Relaxed structures from a DFT study of SiH2I2 adsorbed on bare bixbyite Y2O3(111)

They can include metastable forms and reference structures, such as a clean host or a free molecule. Learned potentials proposed many of the starting structures, and made any amorphous part.

A slab (H2I2O72SiY48), relaxed in r2SCAN+rVV10 with the first 40 atoms held:
125
Lattice="14.9658 0 0 -7.4829 12.9608 0 0 0 29" pbc="T T F"
O -0.028 6.558 5
O -1.793 9.699 5
O 1.81 9.658 5.001
O 3.585 6.307 5.317
O -3.818 6.697 5.316
O 0.222 12.912 5.317
O 9.199 3.11 5.449
O 7.665 6.412 5.45
O 10.955 0.029 5.457
O 5.573 3.434 5.451
O 2.027 3.454 5.459
O 9.457 9.473 5.458
Y 7.277 2.026 5.811
Y 9.565 5.29 5.811
Y 5.596 5.64 5.811
Y -0.003 8.639 5.75
Y -1.866 5.791 5.893
Y 3.393 8.45 5.894
Y -1.538 11.675 5.894
Y 11.103 2.109 6.04
Y 3.754 2.286 6.041
Y 1.62 5.535 6.039
Y 7.582 8.562 6.041
Y -3.504 8.785 6.039
Y 1.873 11.597 6.039
Y 0.318 2.337 6.259
Y -5.621 11.512 6.259
Y 5.294 12.068 6.259
O 1.976 0.774 6.368
O 13.301 1.325 6.368
O 7.161 10.857 6.368
O 5.379 0.816 6.641
O 11.563 4.25 6.64
O 5.496 7.889 6.642
O -0.355 4.382 6.806
O 3.86 10.463 6.805
O -3.515 11.072 6.805
O -1.696 7.598 7.076
O 1.743 7.694 7.076
O -0.058 10.624 7.076
O 7.543 2.291 7.973
O 5.686 5.281 7.971
O 9.205 5.41 7.971
O 11.001 1.903 8.208
O 3.62 2.483 8.214
O 7.824 8.573 8.207
O 2.04 12.132 8.35
O 0.276 2.111 8.441
O 1.999 5.133 8.366
O -4.05 8.652 8.359
O -5.809 11.662 8.439
O 5.517 12.16 8.441
Y 2.13 0.889 8.835
Y 5.596 1.324 8.827
Y 13.121 1.396 8.835
Y 10.988 4.167 8.792
Y 5.85 7.458 8.812
Y 7.171 10.66 8.808
Y 0.007 4.329 9.011
Y 7.481 4.317 9.012
Y -3.745 10.795 9.018
Y 3.729 10.792 9.026
Y 9.103 1.172 9.218
Y 3.961 4.488 9.188
Y 1.828 7.261 9.227
Y 9.385 7.3 9.222
Y -2.131 7.753 9.205
Y 0.304 10.93 9.216
O -0.285 6.508 9.637
O 1.998 9.454 9.626
O -1.711 9.934 9.574
O 12.932 3.519 9.664
O 5.469 9.466 9.674
O -3.469 12.957 9.694
O 7.158 0.068 9.841
O 11.332 6.149 9.822
O 3.964 6.737 9.82
O 5.754 3.243 10.042
O 9.277 3.383 10.046
O 7.41 6.361 10.052
O 7.567 10.978 10.944
O 13.25 0.982 11
O 1.646 1.122 10.989
O -3.976 10.537 11.234
O 3.67 11.144 11.218
O 9.514 0.789 11.334
O 0.302 4.175 11.258
O 3.401 4.374 11.343
O 9.589 7.83 11.39
O 0.264 10.697 11.528
O 1.661 7.335 11.677
O -1.966 7.845 11.684
Y -0.303 6.291 11.83
Y -1.852 10.083 11.765
Y -1.737 3.137 11.857
Y 2.19 9.604 11.869
Y 11.2 6.365 11.992
Y 3.835 6.537 12.001
Y 5.61 9.987 11.984
Y -3.951 12.819 11.992
Y 7.484 0.009 12.091
Y 1.977 2.942 12.103
Y 9.363 2.987 12.212
Y 5.449 3.339 12.212
Y 7.678 6.606 12.218
Y 9.04 9.911 12.153
Y 7.486 12.868 12.152
Y 11.507 0.143 12.25
O 4.036 8.595 12.539
O -1.961 12.134 12.549
O 7.313 2.213 12.557
O -2.055 5.159 12.564
O 9.384 5.207 12.573
O 5.758 5.517 12.564
O 3.827 1.96 12.713
O 11.392 2.345 12.717
O 7.275 8.689 12.71
O -5.7 11.925 13.014
O 5.742 11.939 13.012
O -0.021 2.104 13.342
I 1.955 11.784 14.414
Si -0.084 2.65 14.85
I 1.324 4.797 14.843
H -1.416 3.13 15.264
H 0.601 1.813 15.853
